Relaxed structures from a DFT study of the gas-phase oxidative addition Rh(CH2CHCH2)(CO) + Si2H6 → Rh(CH2CHCH2)(SiH3)2(CO)

They can include metastable forms and fragments. Learned potentials proposed many of the starting structures.

A free molecule (4 C, 11 H, 1 O, 1 Rh and 2 Si atoms, singlet), relaxed in ωB97X-D3(BJ):
19
pbc="F F F"
Rh -0.022 0.52 -0.239
C -0.704 -0.182 1.663
H -1.787 -0.023 1.567
H -0.422 -1.156 2.073
C 0.137 0.941 1.914
H 1.127 0.766 2.349
C -0.107 2.16 1.269
H -1.14 2.45 1.029
H 0.618 2.974 1.326
C 0.589 1.344 -1.837
O 0.971 1.773 -2.822
Si -1.218 -1.117 -1.377
H -0.665 -1.739 -2.614
H -1.783 -2.219 -0.554
H -2.363 -0.244 -1.8
Si 1.387 -1.275 -0.489
H 2.249 -1.146 -1.694
H 2.253 -1.149 0.722
H 0.88 -2.678 -0.486

The reactants' complex (4 C, 11 H, 1 O, 1 Rh and 2 Si atoms, singlet), relaxed in ωB97X-D3(BJ):
19
pbc="F F F"
Rh 0.063 -0.506 0.934
C -1.813 -1.491 0.45
H -1.69 -2.359 1.111
H -2.784 -0.992 0.501
C -1.04 -1.398 -0.725
H -1.362 -0.709 -1.514
C 0.298 -1.859 -0.73
H 0.561 -2.767 -0.171
H 0.932 -1.641 -1.594
C -0.487 0.541 2.416
O -0.813 1.2 3.288
Si 1.682 1.019 0.218
H 2.884 0.584 -0.547
H 1.653 -0.377 1.263
H 2.152 2.02 1.215
Si 0.197 2.021 -1.265
H -1.096 2.346 -0.606
H -0.079 1.091 -2.395
H 0.744 3.279 -1.85
